Relaxed surfaces of Ta3W (Immm)

Miller indices refer to the conventional cell with roughly a = 3.3 Å, b = 4.6 Å, c = 9.3 Å. A slab's termination, or an adsorbate's site, needn't be the most stable one. Unless it was free, the lattice is the bulk crystal's, which may come from another functional.

A (001) slab (9 Ta and 3 W atoms), relaxed in r2SCAN with the first 4 atoms held:
12
Lattice="3.2576 0 0 0 4.6225 0 0 0 26.565" pbc="T T F"
Ta 0 2.311 12.082
Ta 1.629 0 12.253
W 0 0 14.483
Ta 1.629 2.311 14.483
Ta 1.629 0 7.571
Ta 0 2.311 7.662
Ta 0 0 9.861
W 1.629 2.311 9.852
Ta 1.629 0 16.737
Ta 0 2.311 16.854
W 1.629 2.311 18.955
Ta 0 0 19.063

A (010) slab (21 Ta and 7 W atoms), relaxed in r2SCAN:
28
Lattice="3.2576 0 0 0 9.2633 0 0 0 28.7674" pbc="T T F"
Ta 0 2.206 7.479
Ta 0 7.057 7.479
W 1.629 0 7.615
Ta 1.629 4.632 7.568
Ta 1.629 2.387 9.742
Ta 1.629 6.876 9.742
Ta 0 0 9.8
W 0 4.632 9.754
W 1.629 0 12.09
Ta 0 2.238 12.074
Ta 1.629 4.632 12.064
Ta 0 7.025 12.074
Ta 0 0 14.384
Ta 1.629 2.407 14.384
W 0 4.632 14.384
Ta 1.629 6.856 14.384
W 1.629 0 16.678
Ta 0 2.238 16.693
Ta 1.629 4.632 16.703
Ta 0 7.025 16.693
Ta 0 0 18.967
Ta 1.629 2.387 19.026
W 0 4.632 19.013
Ta 1.629 6.876 19.026
W 1.629 0 21.153
Ta 1.629 4.632 21.199
Ta 0 2.206 21.289
Ta 0 7.057 21.289

A (112) slab (21 Ta and 7 W atoms), relaxed in r2SCAN:
28
Lattice="5.4265 0 0 0.991 5.5675 0 0 0 28.8365" pbc="T T F"
Ta 1.895 3.512 7.515
Ta 1.613 0.686 7.588
Ta 4.415 2.073 7.604
W 4.96 4.829 7.618
W 2.972 1.38 9.805
Ta 0.569 2.757 9.837
Ta 3.469 4.163 9.798
Ta 6.381 5.56 9.765
Ta 1.501 0.672 12.111
Ta 4.39 2.084 12.074
W 1.993 3.456 12.109
Ta 5.032 4.839 12.154
Ta 0.524 2.753 14.418
Ta 3.417 4.156 14.371
W 1.02 5.537 14.418
Ta 3.058 1.349 14.466
Ta 1.443 0.666 16.682
W 4.482 2.049 16.727
Ta 4.974 4.834 16.725
Ta 2.085 3.422 16.763
Ta 3.006 1.342 19.039
Ta 5.907 2.749 19
W 3.503 4.126 19.031
Ta 1.085 5.513 19.071
W 1.516 0.677 21.219
Ta 2.06 3.432 21.232
Ta 4.863 4.82 21.248
Ta 4.58 1.993 21.321

A (011) slab (12 Ta and 4 W atoms), relaxed in r2SCAN with the first 6 atoms held:
16
Lattice="3.2576 0 0 1.6288 5.1763 0 0 0 30.372" pbc="T T F"
W 1.629 3.096 12.582
Ta 3.258 1.101 13.577
Ta 3.258 4.128 14.65
Ta 1.629 1.979 15.722
W 1.629 5.16 16.718
Ta 3.258 3.165 17.713
Ta 3.258 2.912 7.579
W 1.628 1.07 8.504
Ta 1.629 4.155 9.394
Ta 3.257 2.067 10.53
Ta 3.257 5.088 11.583
Ta 1.629 1.001 18.766
Ta 1.629 4.066 19.869
W 3.258 2.011 20.847
Ta 3.258 5.097 21.923
Ta 1.629 2.881 22.696

A (015) slab (42 Ta and 14 W atoms), relaxed in r2SCAN:
56
Lattice="3.2576 0 0 0 24.8995 0 0 0 26.9377" pbc="T T F"
Ta 0 0.118 7.703
Ta 1.629 19.654 8.109
Ta 0 7.118 8.192
W 1.629 2.063 8.433
W 0 14.626 8.536
Ta 1.629 9.322 8.713
Ta 0 21.848 8.679
Ta 1.629 16.688 9.119
Ta 0 4.207 9.194
Ta 0 11.452 9.571
Ta 1.629 24.011 9.682
W 0 18.899 10.016
W 1.629 6.386 10.107
Ta 1.629 13.723 10.329
Ta 0 1.299 10.479
Ta 0 8.562 10.899
Ta 1.629 21.042 10.877
Ta 0 15.832 11.328
Ta 1.629 3.402 11.437
W 1.629 10.697 11.674
W 0 23.163 11.783
Ta 1.629 18.039 12.109
Ta 0 5.573 12.194
Ta 0 12.841 12.543
Ta 1.629 0.423 12.668
Ta 1.629 7.689 13.15
Ta 0 20.148 13.1
W 1.629 15.006 13.417
W 0 2.579 13.521
Ta 0 9.895 13.788
Ta 1.629 22.336 13.838
Ta 0 17.162 14.27
Ta 1.629 4.744 14.395
Ta 1.629 12.012 14.744
Ta 0 24.445 14.828
W 1.629 19.321 15.155
W 0 6.887 15.264
Ta 0 14.183 15.501
Ta 1.629 1.753 15.61
Ta 1.629 9.023 16.039
Ta 0 21.443 16.061
Ta 1.629 16.286 16.459
Ta 0 3.862 16.608
W 0 11.199 16.831
W 1.629 23.586 16.921
Ta 0 18.473 17.256
Ta 1.629 6.133 17.367
Ta 1.629 13.378 17.744
Ta 0 0.897 17.819
Ta 0 8.263 18.225
Ta 1.629 20.636 18.258
W 1.629 2.959 18.401
W 0 15.522 18.505
Ta 1.629 10.467 18.745
Ta 0 22.831 18.829
Ta 1.629 17.466 19.235

A (114) slab (42 Ta and 14 W atoms), relaxed in r2SCAN:
56
Lattice="5.655 0 0 1.8511 14.1157 0 0 0 27.1319" pbc="T T F"
Ta 1.783 1.991 7.679
W 4.697 2.093 7.732
Ta 5.613 4.455 8.366
Ta 6.328 11.523 8.422
Ta 2.791 4.587 8.475
Ta 3.537 11.798 8.482
Ta 5.654 0.002 9.207
Ta 6.557 6.989 9.245
W 2.808 0.017 9.258
W 3.732 6.995 9.257
Ta 4.706 9.547 9.908
Ta 3.763 2.492 10.098
Ta 1.868 9.641 10.063
Ta 0.93 2.558 10.197
W 2.769 12.112 10.939
Ta 5.589 12.108 10.936
W 1.873 5.047 10.971
Ta 4.698 5.052 10.972
Ta 2.813 7.536 11.711
Ta 1.868 0.476 11.818
Ta 5.64 7.636 11.828
Ta 4.699 0.557 11.932
Ta 3.746 10.101 12.649
W 6.57 10.1 12.649
W 5.649 3.043 12.741
Ta 2.822 3.041 12.752
Ta 0.936 5.502 13.514
Ta 1.863 12.565 13.525
Ta 3.768 5.625 13.618
Ta 4.692 12.678 13.607
Ta 1.882 8.087 14.38
W 4.71 8.085 14.391
Ta 0.958 1.027 14.482
W 3.789 1.028 14.483
Ta 5.66 10.57 15.2
Ta 4.719 3.492 15.304
Ta 2.836 10.651 15.314
Ta 1.891 3.591 15.421
W 2.831 6.081 16.161
Ta 5.661 6.075 16.16
W 3.786 13.131 16.193
Ta 6.621 13.136 16.196
Ta 3.774 8.569 16.935
Ta 6.596 8.635 17.034
Ta 2.836 1.487 17.069
Ta 5.653 1.581 17.224
W 0.972 4.133 17.874
Ta 3.802 4.139 17.887
W 1.896 11.111 17.874
Ta 4.705 11.126 17.925
Ta 1.913 6.54 18.657
Ta 3.018 13.445 18.65
Ta 5.882 13.721 18.71
Ta 4.746 6.673 18.766
W 5.662 9.034 19.4
Ta 2.921 9.136 19.453
